Relaxed structures from a DFT study of the reaction O-Hf(C5H5)(NMe2)2* + O3 → O-Hf(NMe2)2(C5H5O3)* (oxidant's insertion; following O-H* + HfCp(NMe2)3 → O-Hf(C5H5)(NMe2)2* + HNMe2; the grafted Hf is bonded to one O of the surface) on α-cristobalite SiO2(101) with 4.9 single silanols per nm²

They can include metastable forms and reference structures, such as a clean host or a free molecule. Learned potentials proposed many of the starting structures, and made any amorphous part.

A slab (C9H32HfN2O67Si32, net moment 1.7 μB), relaxed in r2SCAN+rVV10 with the first 40 atoms held:
143
Lattice="12.8567 0 0 -2.0524 12.6918 0 0 0 25" pbc="T T F"
H 7.08 2.814 6
H 3.353 5.987 6
H -0.375 9.16 6
H 8.755 12.333 6
H 1.73 0.184 6.474
H 10.859 3.357 6.474
H 7.132 6.53 6.474
H 3.405 9.703 6.474
O 5.86 1.102 7.332
O 2.133 4.275 7.332
O 11.262 7.448 7.332
O 7.535 10.621 7.332
Si 6.589 2.542 7.355
Si 2.862 5.715 7.355
Si -0.866 8.888 7.355
Si 8.264 12.061 7.355
Si 2.254 0.294 7.843
O 9.266 0.518 7.774
Si 11.383 3.467 7.843
O 5.539 3.691 7.774
Si 7.656 6.64 7.843
O 1.812 6.864 7.774
Si 3.929 9.813 7.843
O 10.942 10.037 7.774
O 0 2.816 7.898
O 9.129 5.989 7.898
O 5.402 9.162 7.898
O 1.675 12.335 7.898
Si 5.232 0.017 8.345
O 2.383 1.84 8.29
Si 1.505 3.19 8.345
O 11.512 5.013 8.29
Si 10.634 6.363 8.345
O 7.785 8.186 8.29
Si 6.907 9.536 8.345
O 4.058 11.358 8.29
O 7.806 2.577 8.414
O 4.078 5.75 8.414
O 0.351 8.923 8.414
O 9.48 12.096 8.414
Si 1.646 8.063 8.84
Si 10.779 11.238 8.846
Si 9.106 1.72 8.856
O 10.41 2.673 8.864
Si 5.378 4.894 8.852
O 6.681 5.848 8.863
O 2.951 9.018 8.867
O -0.774 12.192 8.865
O 5.256 0.626 9.84
O 1.52 3.841 9.825
O 10.699 7.006 9.816
O 6.93 10.154 9.842
O 1.408 7.448 10.311
O 10.574 10.647 10.333
O 8.92 1.166 10.362
O 5.191 4.333 10.355
Si 4.651 0.417 11.317
O 0.146 2.162 11.276
Si 0.892 3.597 11.287
O 9.245 5.369 11.257
Si 10.05 6.774 11.265
O 5.519 8.531 11.335
Si 6.321 9.935 11.323
O 1.796 11.707 11.379
O 3.645 1.639 11.643
O 9.051 7.998 11.573
O -0.135 4.78 11.672
O 5.335 11.161 11.682
Si 1.982 7.643 11.805
Si -1.741 10.843 11.841
Si 9.444 1.37 11.884
Si 5.723 4.545 11.872
O 3.443 6.98 11.933
O -0.275 10.19 12.011
O 10.912 0.721 12.064
O 7.19 3.904 12.057
O 2.128 9.209 12.169
O -1.607 12.409 12.219
O 9.573 2.934 12.275
O 5.846 6.102 12.277
O 5.828 0.446 12.421
Si 12.451 1.089 12.359
O 2.076 3.619 12.391
Si 8.726 4.304 12.367
O 11.214 6.788 12.384
Si 4.932 7.438 12.378
O 7.498 9.916 12.439
Si 1.259 10.552 12.37
Si 3.409 2.79 12.754
O 4.689 3.768 12.849
Si -0.325 5.943 12.792
O 0.968 6.913 12.835
Si 8.837 9.062 12.774
O 10.096 10.091 12.845
Si 5.102 12.29 12.826
O 8.423 0.605 12.872
O -0.271 1.688 13.864
O 8.985 4.917 13.853
O 4.826 8.009 13.876
O 1.393 11.017 13.919
H 8.769 5.846 14.011
H 0.579 2.064 14.119
O 3.067 2.121 14.206
O 8.711 8.234 14.154
O -0.5 5.349 14.29
O 4.769 11.657 14.264
H 5.504 8.519 14.355
H 3.718 1.499 14.539
H 11.51 4.922 14.464
H 2.46 7.937 14.641
H 7.988 8.497 14.792
H 10.699 11.609 14.791
H 5.434 11.374 14.934
H -0.602 12.446 14.96
H 5.182 0.26 15.344
C -1.366 11.876 15.496
C 2.246 8.327 15.621
O 6.707 9.006 15.603
Hf 1.232 10.573 15.801
H 10.344 9.502 15.855
H 0.182 7.599 16.013
H 4.125 9.422 16.108
N -0.809 10.687 16.124
C 1.042 8.162 16.349
O 7.143 10.087 16.295
O 6.295 11.082 16.345
H -1.805 12.541 16.252
C 4.904 0.49 16.375
C 3.132 9.107 16.398
H 4.568 1.531 16.471
C 11.003 9.85 16.663
N 1.846 12.266 16.865
H 5.825 0.398 16.968
H -1.445 8.983 17.174
H 10.374 10.418 17.361
C 1.199 8.819 17.599
C 2.489 9.395 17.63
C 1.454 12.547 18.224
H 3.004 0.83 18.278
H 0.466 8.871 18.39
H 2.915 9.964 18.442
H 0.764 11.79 18.596
H 2.33 12.597 18.884

A slab (C9H32HfN2O67Si32), relaxed in r2SCAN+rVV10 with the first 40 atoms held:
143
Lattice="12.8567 0 0 -2.0524 12.6918 0 0 0 25" pbc="T T F"
H 7.08 2.814 6
H 3.353 5.987 6
H -0.375 9.16 6
H 8.755 12.333 6
H 1.73 0.184 6.474
H 10.859 3.357 6.474
H 7.132 6.53 6.474
H 3.405 9.703 6.474
O 5.86 1.102 7.332
O 2.133 4.275 7.332
O 11.262 7.448 7.332
O 7.535 10.621 7.332
Si 6.589 2.542 7.355
Si 2.862 5.715 7.355
Si -0.866 8.888 7.355
Si 8.264 12.061 7.355
Si 2.254 0.294 7.843
O 9.266 0.518 7.774
Si 11.383 3.467 7.843
O 5.539 3.691 7.774
Si 7.656 6.64 7.843
O 1.812 6.864 7.774
Si 3.929 9.813 7.843
O 10.942 10.037 7.774
O 0 2.816 7.898
O 9.129 5.989 7.898
O 5.402 9.162 7.898
O 1.675 12.335 7.898
Si 5.232 0.017 8.345
O 2.383 1.84 8.29
Si 1.505 3.19 8.345
O 11.512 5.013 8.29
Si 10.634 6.363 8.345
O 7.785 8.186 8.29
Si 6.907 9.536 8.345
O 4.058 11.358 8.29
O 7.806 2.577 8.414
O 4.078 5.75 8.414
O 0.351 8.923 8.414
O 9.48 12.096 8.414
Si 1.646 8.065 8.843
Si 10.776 11.238 8.844
Si 9.107 1.721 8.851
O 10.41 2.675 8.864
Si 5.377 4.894 8.854
O 6.681 5.846 8.864
O 2.952 9.017 8.867
O -0.773 12.189 8.866
O 1.534 3.841 9.823
O 10.681 7.004 9.821
O 6.921 10.154 9.835
O 5.287 0.609 9.85
O 1.411 7.472 10.324
O 10.546 10.651 10.328
O 8.929 1.157 10.352
O 5.184 4.33 10.357
Si 4.691 0.361 11.327
O 0.199 2.119 11.255
Si 0.925 3.564 11.287
O 9.271 5.337 11.266
Si 10.068 6.747 11.285
Si 6.347 9.915 11.324
O 5.597 8.485 11.371
O 1.851 11.643 11.351
O 3.663 1.563 11.66
O -0.117 4.726 11.692
O 9.056 7.943 11.654
O 5.329 11.113 11.692
Si 2.006 7.632 11.814
Si -1.724 10.818 11.823
Si 9.473 1.347 11.866
Si 5.731 4.498 11.874
O 3.48 6.996 11.889
O -0.257 10.153 11.909
O 10.944 0.701 12.03
O 7.205 3.86 12.019
O -1.578 12.377 12.229
Si 12.482 1.061 12.341
O 9.598 2.907 12.275
O 5.857 6.045 12.322
O 2.127 9.183 12.255
O 2.12 3.585 12.38
Si 8.734 4.265 12.359
O 11.255 6.754 12.379
Si 4.966 7.397 12.395
O 7.566 9.98 12.384
Si 1.248 10.534 12.358
O 5.842 0.38 12.465
O 8.454 0.575 12.844
Si 3.43 2.725 12.759
Si -0.292 5.902 12.799
O 1.016 6.852 12.831
Si 8.849 9.079 12.788
O 10.15 10.049 12.85
Si 5.144 12.249 12.834
O 4.713 3.699 12.851
O -0.258 1.684 13.838
O 8.957 4.863 13.857
O 4.857 7.989 13.887
O 1.261 11.081 13.883
H 8.662 5.763 14.047
H 0.592 2.057 14.099
O 3.082 2.036 14.203
O 8.599 8.346 14.207
H 3.46 1.161 14.329
O -0.468 5.322 14.302
O 4.93 11.625 14.308
H 11.544 4.894 14.481
H 5.509 7.844 14.597
H 2.148 7.987 14.704
H 5.644 11.089 14.712
H 7.925 8.806 14.762
H 10.475 11.582 14.839
H -0.825 12.409 14.928
O 6.82 9.942 15.507
C -1.575 11.869 15.52
H 3.326 12.672 15.525
C 2.043 8.46 15.666
H 3.894 9.671 15.799
Hf 0.985 10.696 15.784
H 10.115 9.539 16.104
H 4.742 1.517 16.182
N -0.996 10.703 16.18
O 6.181 7.967 16.304
C 2.975 9.34 16.257
H -1.979 12.581 16.251
C 4.9 0.45 16.386
H 0.072 7.708 16.364
C 0.943 8.318 16.549
O 6.25 9.249 16.514
N 1.603 12.492 16.723
C 10.842 9.917 16.835
H 5.599 0.389 17.232
H 11.278 9.069 17.358
C 2.466 9.723 17.527
H 2.628 1.409 17.573
H 10.286 10.528 17.559
C 1.207 9.096 17.703
C 2.98 0.402 17.842
H 0.066 12.498 18.141
H 2.958 10.373 18.235
H 0.562 9.201 18.562
H 3.661 0.52 18.695

A slab (C9H32HfN2O67Si32, net moment 1.8 μB), relaxed in r2SCAN+rVV10 with the first 40 atoms held:
143
Lattice="12.8567 0 0 -2.0524 12.6918 0 0 0 25" pbc="T T F"
H 7.08 2.814 6
H 3.353 5.987 6
H -0.375 9.16 6
H 8.755 12.333 6
H 1.73 0.184 6.474
H 10.859 3.357 6.474
H 7.132 6.53 6.474
H 3.405 9.703 6.474
O 5.86 1.102 7.332
O 2.133 4.275 7.332
O 11.262 7.448 7.332
O 7.535 10.621 7.332
Si 6.589 2.542 7.355
Si 2.862 5.715 7.355
Si -0.866 8.888 7.355
Si 8.264 12.061 7.355
Si 2.254 0.294 7.843
O 9.266 0.518 7.774
Si 11.383 3.467 7.843
O 5.539 3.691 7.774
Si 7.656 6.64 7.843
O 1.812 6.864 7.774
Si 3.929 9.813 7.843
O 10.942 10.037 7.774
O 0 2.816 7.898
O 9.129 5.989 7.898
O 5.402 9.162 7.898
O 1.675 12.335 7.898
Si 5.232 0.017 8.345
O 2.383 1.84 8.29
Si 1.505 3.19 8.345
O 11.512 5.013 8.29
Si 10.634 6.363 8.345
O 7.785 8.186 8.29
Si 6.907 9.536 8.345
O 4.058 11.358 8.29
O 7.806 2.577 8.414
O 4.078 5.75 8.414
O 0.351 8.923 8.414
O 9.48 12.096 8.414
Si 1.645 8.063 8.84
Si 10.779 11.238 8.845
Si 9.106 1.72 8.856
O 10.41 2.673 8.864
Si 5.378 4.895 8.853
O 6.681 5.848 8.863
O 2.95 9.017 8.867
O -0.774 12.192 8.866
O 5.252 0.624 9.84
O 1.521 3.845 9.822
O 10.703 7.007 9.813
O 6.93 10.15 9.845
O 1.401 7.446 10.308
O 10.576 10.647 10.332
O 8.922 1.166 10.363
O 5.195 4.335 10.358
Si 4.659 0.421 11.323
O 0.159 2.158 11.275
Si 0.897 3.598 11.286
O 9.252 5.37 11.258
Si 10.056 6.776 11.263
O 5.526 8.525 11.341
Si 6.328 9.928 11.33
O 1.811 11.707 11.403
O 3.649 1.639 11.649
O 9.058 8 11.569
O -0.138 4.773 11.674
O 5.345 11.154 11.698
Si 1.986 7.634 11.797
Si -1.732 10.842 11.838
Si 9.452 1.369 11.883
Si 5.73 4.546 11.875
O 3.447 6.971 11.908
O -0.265 10.188 12.002
O 10.922 0.722 12.058
O 7.198 3.907 12.058
O 2.135 9.199 12.166
O -1.598 12.407 12.219
O 9.579 2.933 12.276
O 5.851 6.101 12.286
O 5.847 0.462 12.413
Si 12.461 1.087 12.356
O 2.084 3.626 12.385
Si 8.735 4.305 12.368
O 11.223 6.793 12.379
Si 4.928 7.433 12.379
O 7.507 9.908 12.446
Si 1.268 10.542 12.376
Si 3.413 2.795 12.756
Si -0.322 5.94 12.79
O 0.977 6.902 12.831
Si 8.85 9.059 12.777
O 10.108 10.09 12.846
Si 5.11 12.294 12.83
O 8.438 0.6 12.875
O 4.698 3.766 12.852
O -0.265 1.685 13.862
O 8.996 4.918 13.854
O 4.791 8.007 13.871
O 1.393 10.984 13.934
H 8.792 5.851 14.008
H 0.584 2.064 14.117
O 3.059 2.136 14.209
O 8.751 8.23 14.157
O -0.506 5.352 14.29
O 4.752 11.685 14.273
H 5.493 8.418 14.414
H 11.496 4.941 14.463
H 3.728 1.561 14.586
H 2.412 7.87 14.649
H 8.002 8.436 14.791
H 10.692 11.63 14.783
H 5.386 11.287 14.909
H -0.59 12.436 14.948
H 5.088 0.25 15.341
C -1.364 11.881 15.485
C 2.196 8.259 15.629
O 6.706 8.8 15.609
H 10.338 9.488 15.802
Hf 1.226 10.524 15.811
H 0.112 7.575 15.993
H 4.091 9.315 16.144
N -0.83 10.68 16.108
H -1.787 12.549 16.246
C 0.979 8.117 16.341
C 4.845 0.458 16.386
C 3.089 9.015 16.42
O 7.036 9.892 16.352
O 6.125 10.829 16.376
H 4.487 1.489 16.515
C 10.969 9.849 16.627
H 5.792 0.379 16.94
N 1.83 12.2 16.899
H 11.361 8.99 17.162
H 10.316 10.427 17.293
C 1.137 8.763 17.597
C 2.438 9.31 17.646
C 1.494 12.449 18.279
H 3.051 0.732 18.38
H 0.397 8.826 18.381
H 2.869 9.866 18.465
H 0.817 11.684 18.661
H 2.396 12.478 18.905

A slab (C9H32HfN2O67Si32), relaxed in r2SCAN+rVV10 with the first 40 atoms held:
143
Lattice="12.8567 0 0 -2.0524 12.6918 0 0 0 25" pbc="T T F"
H 7.08 2.814 6
H 3.353 5.987 6
H -0.375 9.16 6
H 8.755 12.333 6
H 1.73 0.184 6.474
H 10.859 3.357 6.474
H 7.132 6.53 6.474
H 3.405 9.703 6.474
O 5.86 1.102 7.332
O 2.133 4.275 7.332
O 11.262 7.448 7.332
O 7.535 10.621 7.332
Si 6.589 2.542 7.355
Si 2.862 5.715 7.355
Si -0.866 8.888 7.355
Si 8.264 12.061 7.355
Si 2.254 0.294 7.843
O 9.266 0.518 7.774
Si 11.383 3.467 7.843
O 5.539 3.691 7.774
Si 7.656 6.64 7.843
O 1.812 6.864 7.774
Si 3.929 9.813 7.843
O 10.942 10.037 7.774
O 0 2.816 7.898
O 9.129 5.989 7.898
O 5.402 9.162 7.898
O 1.675 12.335 7.898
Si 5.232 0.017 8.345
O 2.383 1.84 8.29
Si 1.505 3.19 8.345
O 11.512 5.013 8.29
Si 10.634 6.363 8.345
O 7.785 8.186 8.29
Si 6.907 9.536 8.345
O 4.058 11.358 8.29
O 7.806 2.577 8.414
O 4.078 5.75 8.414
O 0.351 8.923 8.414
O 9.48 12.096 8.414
Si 1.645 8.064 8.848
Si 10.777 11.239 8.844
Si 9.108 1.72 8.852
O 10.408 2.677 8.864
Si 5.375 4.892 8.862
O 6.681 5.843 8.865
O 2.953 9.014 8.867
O -0.773 12.19 8.866
O 5.244 0.625 9.849
O 1.548 3.866 9.804
O 10.655 7.001 9.827
O 6.981 10.146 9.832
O 1.396 7.483 10.334
O 10.542 10.667 10.333
O 8.941 1.146 10.353
O 5.179 4.346 10.376
O 0.164 2.122 11.163
Si 0.905 3.562 11.242
Si 4.655 0.349 11.33
O 9.24 5.325 11.262
Si 10.024 6.743 11.285
O 5.549 8.463 11.255
Si 6.337 9.877 11.28
O 1.833 11.618 11.312
O -0.152 4.719 11.624
O 5.315 11.089 11.581
O 3.628 1.529 11.737
O 9.013 7.943 11.661
Si 1.942 7.634 11.846
Si -1.753 10.855 11.834
Si 9.447 1.347 11.88
Si 5.668 4.509 11.916
O 3.424 7.014 11.94
O -0.298 10.179 11.958
O 10.934 0.756 12.102
O 7.151 3.905 12.104
O -1.598 12.416 12.233
Si 12.487 1.113 12.319
O 9.535 2.909 12.277
O 2.079 3.582 12.344
O 2.063 9.179 12.299
O 5.847 0.353 12.428
Si 8.692 4.282 12.381
O 5.764 6.059 12.374
O 11.208 6.748 12.387
Si 4.926 7.443 12.351
O 7.484 9.899 12.418
Si 1.22 10.558 12.373
O 8.427 0.535 12.832
Si 3.362 2.713 12.81
Si -0.353 5.859 12.757
O 0.941 6.828 12.834
Si 8.832 9.085 12.8
O 10.077 10.117 12.841
Si 5.133 12.192 12.752
O 4.659 3.68 12.877
O -0.131 1.839 13.765
O 5.039 8.241 13.764
O 8.849 4.952 13.857
O 1.296 11.168 13.856
H 0.8 1.939 14.025
H 5.07 10.451 14.113
O 2.87 2.135 14.244
H 9.752 5.044 14.186
O -0.697 5.163 14.189
O 4.981 11.414 14.172
H -0.388 4.259 14.311
O 8.748 8.44 14.284
H 8.299 7.594 14.371
H 4.873 7.731 14.584
H 3.278 1.414 14.773
O 3.175 5.857 14.798
H 2.771 8.65 14.844
H 10.619 11.717 14.82
H 1.273 0.005 15.005
H 5.652 0.188 15.399
C -1.5 12.073 15.548
C 2.512 9.043 15.816
Hf 1.158 11.123 15.81
H 5.222 1.844 15.86
O 3.778 5.852 15.918
H 10.393 9.655 16.017
O 4.657 6.785 16.106
C 5.149 0.789 16.158
H 4.159 10.494 16.227
N -0.834 10.966 16.212
H 0.034 0.034 16.263
N 3.757 0.378 16.306
H 0.584 8.027 16.253
C 3.24 10.023 16.539
C 1.349 8.728 16.555
C 11.069 10.048 16.787
H 5.701 0.678 17.102
H 3.059 2.22 17.068
C 3.086 1.155 17.336
H -1.286 9.21 17.265
H 2.058 0.816 17.471
H 10.446 10.554 17.537
C 1.361 9.506 17.74
C 2.531 10.301 17.732
H 3.605 1.074 18.302
H 0.608 9.504 18.512
H 2.825 11.008 18.493

A slab (C9H32HfN2O67Si32), relaxed in r2SCAN+rVV10 with the first 40 atoms held:
143
Lattice="12.8567 0 0 -2.0524 12.6918 0 0 0 25" pbc="T T F"
H 7.08 2.814 6
H 3.353 5.987 6
H -0.375 9.16 6
H 8.755 12.333 6
H 1.73 0.184 6.474
H 10.859 3.357 6.474
H 7.132 6.53 6.474
H 3.405 9.703 6.474
O 5.86 1.102 7.332
O 2.133 4.275 7.332
O 11.262 7.448 7.332
O 7.535 10.621 7.332
Si 6.589 2.542 7.355
Si 2.862 5.715 7.355
Si -0.866 8.888 7.355
Si 8.264 12.061 7.355
Si 2.254 0.294 7.843
O 9.266 0.518 7.774
Si 11.383 3.467 7.843
O 5.539 3.691 7.774
Si 7.656 6.64 7.843
O 1.812 6.864 7.774
Si 3.929 9.813 7.843
O 10.942 10.037 7.774
O 0 2.816 7.898
O 9.129 5.989 7.898
O 5.402 9.162 7.898
O 1.675 12.335 7.898
Si 5.232 0.017 8.345
O 2.383 1.84 8.29
Si 1.505 3.19 8.345
O 11.512 5.013 8.29
Si 10.634 6.363 8.345
O 7.785 8.186 8.29
Si 6.907 9.536 8.345
O 4.058 11.358 8.29
O 7.806 2.577 8.414
O 4.078 5.75 8.414
O 0.351 8.923 8.414
O 9.48 12.096 8.414
Si 1.647 8.065 8.846
Si 10.779 11.24 8.842
Si 9.109 1.72 8.854
O 10.408 2.678 8.863
Si 5.376 4.894 8.861
O 6.682 5.845 8.864
O 2.953 9.017 8.866
O -0.774 12.193 8.864
O 1.521 3.858 9.807
O 10.651 7.012 9.822
O 6.973 10.143 9.833
O 5.235 0.606 9.856
O 1.415 7.478 10.332
O 10.564 10.658 10.328
O 8.95 1.153 10.359
O 5.181 4.362 10.379
O 0.128 2.157 11.233
O 9.215 5.338 11.236
Si 4.621 0.392 11.337
Si 0.875 3.594 11.253
Si 9.987 6.762 11.266
O 5.463 8.512 11.251
Si 6.293 9.904 11.269
O 1.739 11.695 11.378
O 5.3 11.147 11.541
O -0.172 4.769 11.613
O 8.961 7.955 11.619
O 3.64 1.627 11.686
Si 11.067 10.861 11.847
Si 9.43 1.368 11.893
Si 5.661 4.558 11.919
Si 1.915 7.672 11.854
O 3.385 7.037 12.042
O 7.136 3.945 12.13
O -0.34 10.191 12.059
O 10.91 0.777 12.153
O -1.628 12.422 12.234
O 9.516 2.934 12.276
O 2.059 3.646 12.344
O 2.041 9.231 12.258
O 5.805 0.371 12.446
Si 12.468 1.12 12.373
Si 8.683 4.311 12.377
O 5.759 6.116 12.35
O 11.154 6.776 12.385
Si 4.901 7.486 12.371
O 7.418 9.892 12.428
Si 1.183 10.595 12.429
Si -0.394 5.905 12.746
Si 5.104 12.216 12.741
O 8.387 0.572 12.833
Si 3.351 2.781 12.788
O 0.885 6.892 12.831
Si 8.775 9.077 12.781
O 10 10.129 12.808
O 4.637 3.758 12.886
O -0.125 1.78 13.841
O 8.87 5.005 13.84
O 5.056 8.299 13.772
O 1.307 11.139 13.941
H 0.807 1.826 14.113
H 5.159 10.453 14.088
O 4.961 11.399 14.138
O 2.876 2.157 14.201
H 9.777 5.057 14.171
O -0.739 5.216 14.182
O 8.71 8.4 14.248
H 8.409 7.488 14.304
H -0.342 4.359 14.37
H 2.289 8.522 14.442
H 4.843 7.895 14.631
H 3.416 1.595 14.817
H -1.506 10.743 14.758
H 10.221 11.99 15.301
H 5.772 1.714 15.51
C 2.221 8.313 15.509
H 3.775 12.638 15.496
C 10.946 11.241 15.642
O 2.887 7.053 15.785
H 0.08 7.609 15.784
H 3.677 9.975 15.757
Hf 1.048 11.689 15.807
C 5.477 0.811 16.063
C 0.849 8.304 16.095
H 10.412 10.478 16.221
N 4.028 0.758 16.263
O 4.171 7.462 16.332
C 3.001 9.361 16.36
N -0.841 11.84 16.422
H 3.884 2.814 16.738
H 6.006 0.816 17.023
C 3.573 1.84 17.133
C 0.757 9.22 17.078
H 2.485 1.846 17.2
O 3.793 8.529 17.224
C 1.942 10.103 17.159
H 0.066 0.5 17.575
H -0.118 9.354 17.704
C -1.287 12.355 17.7
H 3.991 1.74 18.142
H 2.258 10.438 18.148
H 1.609 0.016 18.299
H -1.802 11.575 18.276

A slab (C9H32HfN2O67Si32), relaxed in r2SCAN+rVV10 with the first 40 atoms held:
143
Lattice="12.8567 0 0 -2.0524 12.6918 0 0 0 25" pbc="T T F"
H 7.08 2.814 6
H 3.353 5.987 6
H -0.375 9.16 6
H 8.755 12.333 6
H 1.73 0.184 6.474
H 10.859 3.357 6.474
H 7.132 6.53 6.474
H 3.405 9.703 6.474
O 5.86 1.102 7.332
O 2.133 4.275 7.332
O 11.262 7.448 7.332
O 7.535 10.621 7.332
Si 6.589 2.542 7.355
Si 2.862 5.715 7.355
Si -0.866 8.888 7.355
Si 8.264 12.061 7.355
Si 2.254 0.294 7.843
O 9.266 0.518 7.774
Si 11.383 3.467 7.843
O 5.539 3.691 7.774
Si 7.656 6.64 7.843
O 1.812 6.864 7.774
Si 3.929 9.813 7.843
O 10.942 10.037 7.774
O 0 2.816 7.898
O 9.129 5.989 7.898
O 5.402 9.162 7.898
O 1.675 12.335 7.898
Si 5.232 0.017 8.345
O 2.383 1.84 8.29
Si 1.505 3.19 8.345
O 11.512 5.013 8.29
Si 10.634 6.363 8.345
O 7.785 8.186 8.29
Si 6.907 9.536 8.345
O 4.058 11.358 8.29
O 7.806 2.577 8.414
O 4.078 5.75 8.414
O 0.351 8.923 8.414
O 9.48 12.096 8.414
Si 10.774 11.239 8.843
Si 9.108 1.719 8.854
O 10.408 2.677 8.863
Si 5.377 4.893 8.856
O 6.681 5.845 8.865
Si 1.648 8.065 8.851
O 2.954 9.017 8.865
O -0.774 12.187 8.866
O 5.272 0.625 9.844
O 1.539 3.833 9.824
O 10.654 7.005 9.825
O 6.96 10.149 9.831
O 1.442 7.486 10.346
O 10.503 10.667 10.324
O 8.941 1.15 10.356
O 5.174 4.346 10.366
O 0.116 2.139 11.227
O 9.224 5.327 11.241
Si 4.638 0.371 11.305
Si 0.886 3.563 11.269
Si 9.999 6.749 11.273
O 5.497 8.501 11.272
Si 6.31 9.905 11.28
O 1.773 11.669 11.283
O 3.635 1.592 11.646
O -0.136 4.758 11.632
O 8.975 7.943 11.631
O 5.301 11.128 11.581
Si 11.065 10.843 11.826
Si 9.425 1.358 11.889
Si 5.666 4.529 11.9
Si 1.928 7.694 11.875
O -0.333 10.169 11.906
O 10.9 0.749 12.135
O 7.14 3.914 12.098
O 3.4 7.068 12.092
O -1.63 12.402 12.23
O 9.528 2.923 12.275
O 5.763 6.084 12.337
O 2.035 9.251 12.28
O 5.792 0.358 12.444
Si 12.456 1.094 12.36
O 2.048 3.571 12.394
Si 8.682 4.293 12.372
O 11.171 6.756 12.386
Si 4.936 7.47 12.387
O 7.46 9.91 12.414
Si 1.157 10.616 12.354
O 8.376 0.576 12.833
Si 3.374 2.725 12.769
Si -0.371 5.898 12.759
O 0.897 6.902 12.846
Si 8.797 9.073 12.786
O 10.05 10.093 12.832
Si 5.096 12.217 12.763
O 4.636 3.729 12.86
O -0.156 1.767 13.828
O 8.829 4.981 13.84
O 5.163 8.25 13.797
O 1.155 11.254 13.826
H 0.767 1.787 14.121
O 3.006 2.031 14.201
H 9.725 5.07 14.187
O -0.696 5.21 14.199
H 5.134 10.493 14.156
O 4.942 11.44 14.18
H -0.373 4.314 14.343
H 8.27 7.546 14.327
O 8.7 8.403 14.254
H 3.481 1.227 14.437
H 2.823 8.604 14.553
H 4.982 7.855 14.662
H 10.441 11.444 15.04
H -0.933 12.362 15.312
C 2.534 8.932 15.541
H 3.434 12.383 15.629
Hf 1.008 10.649 15.716
H 0.668 7.729 15.824
C -1.629 11.647 15.777
H 10.214 9.205 16.073
N -0.932 10.433 16.183
C 1.479 8.288 16.288
H 4.91 1.17 16.434
H 4.163 10.194 16.392
C 3.605 9.27 16.545
C 5.059 0.087 16.554
O 4.651 8.259 16.637
H 10.774 12.161 16.636
C 11.019 9.467 16.768
N 1.762 12.109 16.887
H -1.304 8.554 17.033
H 3.76 12.645 17.344
O 4.085 7.304 17.57
C 1.503 8.67 17.602
H 10.555 9.865 17.682
H 2.979 1.059 17.927
C 2.885 9.162 17.937
C 1.134 12.681 18.063
H 0.195 12.17 18.282
H 0.779 8.412 18.361
O 3.664 8.158 18.627
H 2.96 10.046 18.57
H 1.787 12.586 18.942
